Relaxed structures from a DFT study of a free-standing (001) film of 6 cation layers cut from polar orthorhombic (Pca21) ZrO2; polar axis c, with 3 H2O taken up on each face and 1 × (H⁺ taken off on the positive face and H⁺ added on the negative face) per 27 Å² cell

They can include metastable forms, forms that only their symmetry keeps from distorting, and reference structures, such as a clean host or a free molecule. Many lattices were held, and may come from another functional. Learned potentials proposed many of the starting structures, and made any amorphous part.

A film (12 H, 30 O and 12 Zr atoms), relaxed in r2SCAN+rVV10:
54
Lattice="5.0622 0 0 0 5.2732 0 0 0 35.4" pbc="T T F"
H 1.664 5.238 7.014
O 2.471 0.005 7.535
H 2.313 0.696 8.219
H 2.754 4.177 8.921
O 2.161 1.417 9.834
H 1.449 2.099 9.866
O 2.898 4.087 9.888
H 4.013 5.208 10.164
O 4.628 0.627 10.539
O 0.406 3.286 10.709
Zr 3.7 2.457 11.118
Zr 1.38 5.031 11.148
O 2.331 1.225 12.389
O 2.764 3.875 12.379
O 4.654 1.961 13.051
O 0.421 4.627 13.092
Zr 3.711 0.166 13.686
Zr 1.339 2.791 13.652
O 2.309 1.39 14.939
O 2.726 4.02 14.936
O 4.66 0.668 15.572
O 0.368 3.299 15.552
Zr 3.692 2.466 16.203
Zr 1.339 5.093 16.194
O 2.307 1.226 17.483
O 2.715 3.866 17.481
O 4.668 1.948 18.085
O 0.353 4.581 18.078
Zr 3.688 0.161 18.737
Zr 1.338 2.794 18.736
O 2.316 1.404 20.032
O 2.711 4.037 20.029
O 4.672 0.687 20.609
O 0.349 3.318 20.6
Zr 3.703 2.467 21.285
Zr 1.32 5.101 21.277
O 2.294 1.243 22.575
O 2.727 3.885 22.569
O 0.319 4.527 23.105
O 4.698 1.889 23.157
Zr 3.663 0.154 23.789
Zr 1.352 2.808 23.816
O 2.347 1.36 25.088
O 2.715 4.013 25.058
H 0.712 0.678 25.56
O 4.886 0.281 25.699
H 4.459 2.725 25.671
O 0.292 3.084 25.684
H 0.027 4.55 25.813
H 2.541 1.616 26.006
H 2.608 4.108 26.011
H 1.255 2.796 26.996
O 2.108 2.706 27.504
H 1.879 2.407 28.386

A film (12 H, 30 O and 12 Zr atoms), relaxed in r2SCAN+rVV10:
54
Lattice="5.0622 0 0 0 5.2732 0 0 0 35.4" pbc="T T F"
H 3.339 0.326 7.022
O 2.563 0.069 7.527
H 2.445 0.766 8.215
H 2.822 4.246 8.908
O 2.171 1.439 9.822
H 1.46 2.121 9.839
O 2.899 4.111 9.879
H 4.014 5.227 10.175
O 4.632 0.651 10.533
O 0.407 3.306 10.706
Zr 3.702 2.479 11.113
Zr 1.384 5.051 11.136
O 2.331 1.244 12.378
O 2.763 3.895 12.37
O 4.651 1.982 13.046
O 0.422 4.649 13.083
Zr 1.338 2.81 13.642
Zr 3.711 0.183 13.676
O 2.307 1.407 14.927
O 2.727 4.037 14.924
O 0.368 3.316 15.541
O 4.658 0.685 15.562
Zr 3.691 2.482 16.19
Zr 1.338 5.109 16.182
O 2.306 1.243 17.469
O 2.714 3.883 17.469
O 4.666 1.966 18.072
O 0.352 4.6 18.066
Zr 3.687 0.178 18.723
Zr 1.335 2.811 18.723
O 2.314 1.423 20.018
O 2.71 4.056 20.016
O 4.671 0.708 20.595
O 0.346 3.338 20.587
Zr 3.701 2.486 21.272
Zr 1.318 5.12 21.263
O 2.291 1.263 22.562
O 2.724 3.905 22.557
O 4.696 1.911 23.144
O 0.316 4.549 23.092
Zr 3.66 0.175 23.776
Zr 1.349 2.83 23.803
O 2.712 4.037 25.047
O 2.345 1.385 25.076
H 0.706 0.71 25.551
O 4.882 0.309 25.688
H 4.453 2.761 25.655
O 0.289 3.111 25.67
H 0.027 4.579 25.801
H 2.539 1.642 25.993
H 2.599 4.14 25.998
H 1.248 2.818 26.987
O 2.1 2.723 27.496
H 1.866 2.425 28.378

A film (12 H, 30 O and 12 Zr atoms), relaxed in r2SCAN+rVV10:
54
Lattice="5.0622 0 0 0 5.2732 0 0 0 35.4" pbc="T T F"
H 3.37 2.517 7.024
O 2.583 2.733 7.531
H 2.474 2.006 8.183
H 2.789 3.833 8.936
O 2.181 1.429 9.864
O 2.937 4.08 9.876
H 1.456 2.099 9.97
H 4.049 5.221 10.121
O 4.654 0.622 10.54
O 0.445 3.276 10.71
Zr 3.734 2.455 11.143
Zr 1.42 5.026 11.132
O 2.356 1.221 12.401
O 2.792 3.879 12.383
O 4.681 1.962 13.062
O 0.447 4.624 13.088
Zr 3.742 0.163 13.692
Zr 1.37 2.795 13.659
O 2.339 1.391 14.948
O 2.756 4.02 14.941
O 4.691 0.667 15.579
O 0.398 3.3 15.556
Zr 3.723 2.465 16.209
Zr 1.37 5.094 16.201
O 2.339 1.226 17.49
O 2.747 3.865 17.487
O 4.7 1.946 18.09
O 0.385 4.58 18.084
Zr 3.72 0.159 18.742
Zr 1.37 2.793 18.742
O 2.348 1.403 20.037
O 2.743 4.036 20.035
O 4.704 0.685 20.614
O 0.38 3.315 20.605
Zr 3.735 2.465 21.29
Zr 1.351 5.098 21.282
O 2.325 1.24 22.579
O 2.757 3.881 22.575
O 0.349 4.523 23.11
O 4.729 1.885 23.161
Zr 3.692 0.15 23.794
Zr 1.382 2.803 23.821
O 2.377 1.354 25.091
O 2.745 4.007 25.066
H 0.741 0.674 25.563
O 4.916 0.275 25.704
H 4.484 2.727 25.667
O 0.32 3.078 25.687
H 0.059 4.544 25.817
H 2.563 1.608 26.012
H 2.628 4.112 26.016
H 1.271 2.757 27.004
O 2.119 2.644 27.517
H 1.879 2.291 28.376
